Relaxed crystal structures

Hf3TiN2 (C2/m), relaxed in r2SCAN:
{"group": "C2/m", "cell": {"a": 10.79, "b": 3.247, "c": 5.233, "beta": 106.31}, "sites": [["Ti", "2a", 0, 0, 0], ["Hf", "2d", 0, 0.5, 0.5], ["Hf", "4i", 0.2689, 0, 0.7614], ["N", "4i", 0.1203, 0, 0.3791]]}
